Relaxed point defects in Na4AlTiSi2PO12 (Cc)

Each is one defect in a periodic cell, named by the atoms that it adds and removes. Nearby atoms may have rearranged, and its site needn't be the most stable one. Unless it was free, the lattice is the bulk crystal's, which may come from another functional.

Ca in place of one Na atom (Al4CaNa15O48P4Si8Ti4, atomic moments summing to 0.9 μB), loosely relaxed in r2SCAN:
84
Lattice="7.5876 -4.4113 -0.0216 7.5876 4.4113 -0.0216 5.0433 0 14.162" pbc="T T T"
Ca 7.575 -3.872 0.024
O 8.371 -1.56 0.007
Si 2.616 -0.955 0.017
Si 12.421 -0.371 -0.022
Na 9.618 0.603 -0.002
O 2.394 0.672 0.022
O 8.706 2.79 -0.019
O 11.102 -1.299 0.06
P 6.978 -0.881 0.059
O 12.778 0.62 1.211
Ti 9.869 -2.193 1.345
O 3.438 -1.547 1.263
O 6.222 -1.181 1.348
Na 7.28 2.109 1.77
O 8.459 -3.253 2.129
Al 4.844 -2.264 2.235
O 9.663 -0.555 2.233
O 3.745 1.421 2.372
Na 9.852 3.333 3.294
O 11.215 1.323 3.391
Si 7.657 -3.473 3.54
O 6.199 -2.758 3.506
O 15.077 -0.691 3.549
O 4.629 -0.637 3.544
Na 12.661 -0.524 3.591
Si 9.916 0.375 3.557
P 4.46 0.881 3.622
O 8.576 1.307 3.614
O 5.851 1.551 3.57
Na 7.112 -0.617 3.659
O 8.503 -2.865 4.765
O 10.158 -0.565 4.839
O 11.272 -3.191 4.866
Ti 7.321 2.218 4.869
Na 12.343 2.193 5.27
Al 9.891 -2.133 5.75
O 13.571 -1.206 5.713
O 7.145 0.593 5.805
O 8.797 2.958 5.889
Na 14.905 1.075 6.797
O 11.253 -1.661 7.037
O 8.657 -1.347 6.953
O 9.67 -3.79 7.055
Si 12.715 -0.96 7.086
Si 7.375 -0.374 7.111
Na 10.128 0.515 7.086
Na 4.553 0.597 7.143
O 12.562 0.672 7.108
O 10.902 2.855 7.092
P 9.505 3.516 7.136
O 6.024 -1.296 7.154
O 13.536 -1.559 8.335
O 7.613 0.55 8.405
Ti 12.37 2.186 8.382
O 8.718 3.178 8.397
Na 9.806 -2.186 8.804
O 11.024 1.201 9.239
Al 7.352 2.119 9.302
O 4.625 -0.623 9.396
O 13.825 1.445 9.424
Na 12.362 -1.076 10.328
O 6.143 1.334 10.539
O 14.714 -0.602 10.609
Na 17.198 -0.579 10.571
Na 7.617 -0.508 10.621
Si 10.181 0.968 10.619
O 15.947 1.58 10.582
O 8.724 1.678 10.579
O 11.093 -3.103 10.653
O 10.03 -0.658 10.668
Si 4.845 0.38 10.668
P 14.557 0.913 10.663
Ti 9.821 -2.2 11.908
O 13.794 1.288 11.934
O 11.007 1.574 11.862
O 12.636 3.905 11.992
Na 14.919 -2.158 12.334
O 8.48 -1.206 12.801
O 17.246 0.536 12.803
Al 12.399 2.257 12.816
O 11.312 -1.519 13.019
Na 9.813 1.071 13.89
O 12.195 0.629 14.091
O 11.188 3.075 14.059
